Relaxed point defects in Sb2SiTe4 (R-3m)

Each is one defect in a periodic cell, named by the atoms that it adds and removes. Nearby atoms may have rearranged, and its site needn't be the most stable one. Unless it was free, the lattice is the bulk crystal's, which may come from another functional.

One interstitial Li atom (LiSb14Si7Te28, charge -1), loosely relaxed in r2SCAN+rVV10:
50
Lattice="-10.5496 3.6545 0 -2.1099 10.9635 0 0 -4.8727 -13.7572" pbc="T T T"
Te -8.448 -0.021 -12.182
Te -4.214 -0.012 -12.187
Te -2.055 3.61 -12.196
Te -10.511 3.651 -12.205
Te -6.326 3.676 -12.176
Te -8.436 7.305 -12.2
Te -4.209 7.341 -12.19
Sb -6.3 1.316 -10.256
Sb -4.11 4.859 -10.312
Sb -2.136 1.202 -10.192
Sb -6.297 8.552 -10.196
Sb -10.551 1.263 -10.115
Sb -8.378 4.861 -10.086
Sb -10.593 8.578 -10.045
Te -4.207 2.441 -8.461
Te -2.124 -1.231 -8.362
Te -8.389 2.463 -8.386
Te -6.176 5.977 -8.401
Te -2.113 6.136 -8.369
Te -8.447 9.858 -8.352
Te -10.806 6.115 -8.212
Li -8.433 7.216 -7.948
Te -10.546 3.636 -5.521
Te -4.216 7.302 -5.463
Te -10.578 10.942 -5.455
Te -4.261 -0.016 -5.433
Te -6.337 3.639 -5.448
Te -2.168 3.662 -5.437
Te -8.444 7.274 -5.266
Sb -6.318 1.204 -3.688
Sb -2.107 1.189 -3.722
Sb -8.435 4.8 -3.666
Sb -2.133 8.513 -3.734
Sb -4.24 4.876 -3.649
Sb -6.289 8.529 -3.569
Sb -10.619 8.552 -3.636
Te -4.205 2.436 -1.658
Te -8.457 2.407 -1.6
Te -10.558 6.087 -1.619
Te -6.343 6.086 -1.61
Te -2.116 6.108 -1.64
Te -8.424 9.737 -1.63
Te -4.212 9.754 -1.617
Si -8.464 7.274 -0.057
Si -6.372 11.037 -0.05
Si -6.35 3.587 -0.041
Si -10.514 3.68 -0.011
Si -2.057 3.697 -0.031
Si -4.256 7.339 -0.01
Si -10.513 10.942 -0.033

One interstitial Li atom (LiSb32Si16Te64, charge +1), relaxed in r2SCAN+rVV10:
113
Lattice="8.4397 -4.8727 -13.7572 0 9.7453 -13.7572 8.4397 4.8727 13.7572" pbc="T T T"
Te 8.412 4.87 -22.057
Te 8.455 2.428 -19.219
Te 6.338 6.094 -19.219
Te 10.524 6.063 -19.182
Sb 8.461 -0.009 -17.456
Sb 6.354 3.645 -17.452
Sb 4.243 7.295 -17.456
Sb 10.571 3.609 -17.432
Sb 8.435 7.313 -17.432
Sb 12.688 7.299 -17.334
Te 8.443 -2.436 -15.38
Te 6.329 1.218 -15.382
Te 10.55 1.213 -15.38
Te 4.219 4.872 -15.384
Te 8.439 4.871 -15.38
Te 12.659 4.87 -15.379
Te 2.11 8.529 -15.382
Te 6.325 8.53 -15.382
Te 10.546 8.527 -15.376
Te 14.771 8.528 -15.38
Si 6.325 -1.21 -13.757
Si 10.546 -1.215 -13.763
Si 4.219 2.437 -13.757
Si 8.431 2.437 -13.757
Si 2.113 6.084 -13.757
Si 6.325 6.085 -13.758
Si 10.545 6.09 -13.754
Si 4.22 9.742 -13.761
Te 8.439 0.001 -12.133
Te 6.329 3.656 -12.131
Te 10.551 3.658 -12.132
Te 4.219 7.31 -12.133
Te 8.442 7.309 -12.132
Te 12.658 7.311 -12.133
Sb 8.383 -2.442 -10.086
Sb 6.304 1.231 -10.065
Sb 10.523 1.265 -10.085
Sb 4.194 4.882 -10.064
Sb 8.412 4.882 -10.059
Sb 12.633 4.895 -10.06
Sb 2.053 8.518 -10.085
Sb 6.331 8.52 -10.083
Sb 10.533 8.532 -10.06
Sb 14.735 8.534 -10.061
Te 6.311 -1.218 -8.297
Te 10.499 -1.198 -8.334
Te 4.204 2.438 -8.292
Te 8.424 2.443 -8.295
Te 12.644 2.449 -8.299
Te 2.089 6.092 -8.296
Te 6.318 6.091 -8.296
Te 10.534 6.093 -8.289
Te 14.752 6.093 -8.292
Te 4.2 9.702 -8.33
Te 8.427 9.745 -8.299
Te 12.643 9.747 -8.291
Te 4.234 -0.001 -5.466
Te 8.449 0.001 -5.458
Te 2.125 3.653 -5.465
Te 6.345 3.653 -5.468
Te 10.559 3.655 -5.461
Te 14.789 3.654 -5.462
Te 4.233 7.298 -5.457
Te 8.453 7.303 -5.463
Te 12.675 7.308 -5.465
Te 10.567 10.965 -5.462
Te 12.678 0.043 -5.426
Te 6.375 10.944 -5.424
Sb 2.142 1.212 -3.697
Sb 6.344 1.215 -3.697
Sb 10.546 1.225 -3.675
Sb 14.824 1.228 -3.672
Sb 4.244 4.851 -3.698
Sb 8.466 4.865 -3.699
Sb 12.684 4.863 -3.694
Sb 6.354 8.481 -3.672
Sb 10.574 8.515 -3.693
Sb 8.494 12.188 -3.673
Te 4.219 2.436 -1.625
Te 8.435 2.437 -1.625
Te 12.659 2.436 -1.625
Te 6.328 6.088 -1.625
Te 10.549 6.09 -1.627
Te 8.439 9.745 -1.625
Si -0.001 0 0
Si 8.439 0.001 0
Si 12.658 0.004 0.003
Si 6.332 3.656 -0.003
Si 10.552 3.661 0
Si 4.219 7.31 -0.001
Si 8.447 7.308 -0.001
Si 6.331 10.962 0.005
Te 2.106 1.219 1.623
Te 6.332 1.219 1.619
Te 10.553 1.216 1.625
Te 14.767 1.217 1.624
Te 4.218 4.877 1.622
Te 8.439 4.875 1.623
Te 12.658 4.874 1.626
Te 6.328 8.533 1.622
Te 10.548 8.528 1.625
Te 8.435 12.182 1.623
Sb 4.189 2.447 3.576
Sb 8.442 2.433 3.675
Sb 12.634 2.451 3.698
Sb 6.306 6.137 3.674
Sb 10.523 6.101 3.694
Sb 8.417 9.755 3.699
Te 6.354 3.684 5.425
Te 10.54 3.652 5.461
Te 8.422 7.318 5.461
Li 4.22 2.437 6.872
Te 8.463 4.876 8.3
